Relaxed crystal structures

KHoS2 (R-3m), relaxed in r2SCAN:
{"group": "R-3m", "cell": {"a": 4.014, "c": 21.924}, "sites": [["K", "3a", 0, 0, 0], ["Ho", "3b", 0, 0, 0.5], ["S", "6c", 0, 0, 0.2339]]}

TlSmS2 (R-3m), relaxed in r2SCAN:
{"group": "R-3m", "cell": {"a": 4.112, "c": 22.463}, "sites": [["Tl", "3a", 0, 0, 0], ["Sm", "3b", 0, 0, 0.5], ["S", "6c", 0, 0, 0.2342]]}
